Relaxed surfaces of Hg2Ni3O8 (C2/m)

Miller indices refer to the conventional cell with roughly a = 11.1 Å, b = 5.7 Å, c = 4.8 Å, beta = 109.5°. A slab's termination, or an adsorbate's site, needn't be the most stable one. Unless it was free, the lattice is the bulk crystal's, which may come from another functional.

A (100) slab with H2O added as an adsorbate (2 H, 8 Hg, 12 Ni and 33 O atoms), relaxed in r2SCAN+U with the first 16 atoms held:
55
Lattice="4.8748 5.7006 0 -4.8748 5.7006 0 0 0 24.0087" pbc="T T F"
Hg -1.477 5.7 6.502
Hg 3.401 5.7 6.482
O -4.323 5.701 6.992
O 0.552 5.701 6.992
O -2.488 3.995 7.079
O 2.389 4.002 7.084
O -2.488 7.406 7.08
O 2.39 7.399 7.085
O 0.047 2.851 7.183
O 0.047 8.551 7.182
Ni 0.919 1.435 8.116
Ni -1.541 2.849 8.148
Ni 0.919 4.268 8.116
Ni 0.919 7.135 8.117
Ni -1.542 8.553 8.147
Ni 0.919 9.967 8.116
O -0.646 1.546 9.133
O 1.685 2.851 9.115
O -0.648 4.157 9.13
O -3.351 5.703 9.121
O 1.518 5.699 9.125
O -0.65 7.245 9.132
O 1.682 8.551 9.118
O -0.648 9.857 9.134
Hg -1.654 5.713 10.508
Hg 3.215 5.687 10.507
Hg 0.091 2.85 11.007
Hg 0.077 8.552 10.99
O -0.98 1.283 12.312
O 1.875 2.852 12.285
O -0.976 4.415 12.322
O -3.267 5.715 12.391
O 1.605 5.683 12.402
O -0.888 7.007 12.399
O -0.897 10.09 12.4
O 1.704 8.553 12.469
Ni 4.832 5.748 13.348
Ni -2.492 4.318 13.404
Ni 2.375 4.261 13.37
Ni -0.041 5.65 13.36
Ni -2.497 7.139 13.359
Ni 2.383 7.087 13.404
O 0.808 1.362 14.258
O 0.807 4.334 14.281
O -1.636 5.709 14.327
O 3.243 5.698 14.324
O -2.065 2.858 14.51
O -3.943 4.677 14.494
O 0.936 6.726 14.498
O -2.034 8.549 14.484
Hg 0.079 8.551 14.868
Hg -0.295 2.841 15.522
H 2.123 2.765 15.827
O 1.565 2.6 16.68
H -3.254 7.339 16.777

A (100) slab with H2O added as an adsorbate (2 H, 8 Hg, 12 Ni and 33 O atoms), relaxed in r2SCAN+U with the first 16 atoms held:
55
Lattice="4.8748 5.7006 0 -4.8748 5.7006 0 0 0 24.0087" pbc="T T F"
Hg -1.477 5.7 6.502
Hg 3.401 5.7 6.482
O -4.323 5.701 6.992
O 0.552 5.701 6.992
O -2.488 3.995 7.079
O 2.389 4.002 7.084
O -2.488 7.406 7.08
O 2.39 7.399 7.085
O 0.047 2.851 7.183
O 0.047 8.551 7.182
Ni 0.919 1.435 8.116
Ni -1.541 2.849 8.148
Ni 0.919 4.268 8.116
Ni 0.919 7.135 8.117
Ni -1.542 8.553 8.147
Ni 0.919 9.967 8.116
O -0.646 1.546 9.133
O 1.685 2.851 9.114
O -0.648 4.156 9.13
O -3.352 5.703 9.121
O 1.517 5.699 9.125
O -0.65 7.246 9.131
O 1.682 8.551 9.119
O -0.648 9.856 9.134
Hg -1.654 5.715 10.504
Hg 3.216 5.681 10.504
Hg 0.091 2.846 11.01
Hg 0.07 8.548 10.995
O -0.994 1.273 12.306
O 1.875 2.845 12.278
O -0.992 4.415 12.31
O -3.276 5.717 12.398
O 1.597 5.67 12.404
O -0.894 7.005 12.399
O -0.901 10.082 12.401
O 1.689 8.546 12.486
Ni 4.819 5.745 13.348
Ni -2.494 4.309 13.408
Ni 2.359 4.265 13.365
Ni -0.055 5.641 13.355
Ni -2.513 7.123 13.358
Ni 2.381 7.082 13.409
O 0.783 1.38 14.234
O 0.781 4.305 14.247
O -1.646 5.702 14.321
O 3.231 5.69 14.321
O -2.02 2.849 14.503
O -3.952 4.687 14.508
O 0.926 6.703 14.51
O -2.018 8.544 14.504
Hg 0.178 8.545 14.954
H 2.268 2.831 15.37
Hg -0.327 2.832 15.635
O 1.456 2.79 16.655
H 1.539 1.896 17.008

A (100) slab with NH3 added as an adsorbate (3 H, 8 Hg, 1 N, 12 Ni and 32 O atoms), relaxed in r2SCAN+U with the first 16 atoms held:
56
Lattice="4.8748 5.7006 0 -4.8748 5.7006 0 0 0 24.0087" pbc="T T F"
Hg -1.477 5.7 6.502
Hg 3.401 5.7 6.482
O -4.323 5.701 6.992
O 0.552 5.701 6.992
O -2.488 3.995 7.079
O 2.389 4.002 7.084
O -2.488 7.406 7.08
O 2.39 7.399 7.085
O 0.047 2.851 7.183
O 0.047 8.551 7.182
Ni 0.919 1.435 8.116
Ni -1.541 2.849 8.148
Ni 0.919 4.268 8.116
Ni 0.919 7.135 8.117
Ni -1.542 8.553 8.147
Ni 0.919 9.967 8.116
O -0.647 1.545 9.133
O 1.685 2.851 9.114
O -0.649 4.158 9.129
O -3.352 5.703 9.121
O 1.519 5.699 9.125
O -0.65 7.245 9.132
O 1.682 8.551 9.118
O -0.648 9.857 9.133
Hg -1.656 5.717 10.509
Hg 3.218 5.683 10.509
Hg 0.089 2.849 11.006
Hg 0.077 8.55 10.99
O -0.977 1.278 12.315
O 1.874 2.849 12.283
O -0.977 4.42 12.315
O -3.268 5.712 12.4
O 1.606 5.686 12.4
O -0.89 7.012 12.406
O -0.89 10.088 12.406
O 1.706 8.549 12.473
Ni -0.039 0.049 13.359
Ni -2.486 4.318 13.405
Ni 2.371 4.257 13.366
Ni -0.039 5.648 13.359
Ni -2.503 7.141 13.365
Ni 2.389 7.08 13.405
O 0.801 1.374 14.27
O 0.8 4.324 14.271
O -1.632 5.707 14.329
O 3.243 5.691 14.329
O -2.044 2.849 14.501
O -3.934 4.677 14.503
O 0.941 6.721 14.503
O -2.045 8.549 14.478
Hg 0.062 8.549 14.808
Hg -0.335 2.848 15.572
H 2.087 2.847 15.981
N 1.419 2.845 16.792
H 1.543 2.01 17.348
H 1.547 3.675 17.356

A (100) slab (8 Hg, 12 Ni and 32 O atoms), relaxed in r2SCAN+U with the first 16 atoms held:
52
Lattice="4.8748 5.7006 0 -4.8748 5.7006 0 0 0 24.0087" pbc="T T F"
Hg -1.477 5.7 6.502
Hg 3.401 5.7 6.482
O -4.323 5.701 6.992
O 0.552 5.701 6.992
O -2.488 3.995 7.079
O 2.389 4.002 7.084
O -2.488 7.406 7.08
O 2.39 7.399 7.085
O 0.047 2.851 7.183
O 0.047 8.551 7.182
Ni 0.919 1.435 8.116
Ni -1.541 2.849 8.148
Ni 0.919 4.268 8.116
Ni 0.919 7.135 8.117
Ni -1.542 8.553 8.147
Ni 0.919 9.967 8.116
O -0.648 1.544 9.134
O 1.684 2.851 9.116
O -0.65 4.159 9.131
O -3.35 5.701 9.12
O 1.521 5.701 9.124
O -0.65 7.244 9.131
O 1.684 8.551 9.116
O -0.648 9.859 9.133
Hg -1.657 5.701 10.519
Hg 3.218 5.701 10.518
Hg 0.084 2.851 10.987
Hg 0.085 8.551 10.987
O -0.924 1.308 12.373
O 1.78 2.851 12.383
O -0.924 4.394 12.373
O -3.257 5.701 12.389
O 1.618 5.701 12.389
O -0.924 7.008 12.372
O 1.779 8.551 12.383
O -0.924 10.094 12.373
Ni -2.492 4.285 13.389
Ni 2.383 4.285 13.389
Ni -0.031 5.701 13.358
Ni 4.844 5.701 13.358
Ni -2.492 7.117 13.389
Ni 2.383 7.117 13.389
O -1.619 5.701 14.323
O 3.255 5.701 14.323
O 0.914 1.149 14.423
O 0.914 4.552 14.423
O 0.914 6.849 14.423
O 0.914 10.253 14.423
O -2.124 2.851 14.513
O -2.123 8.551 14.513
Hg -0.098 2.851 15.015
Hg -0.096 8.551 15.016
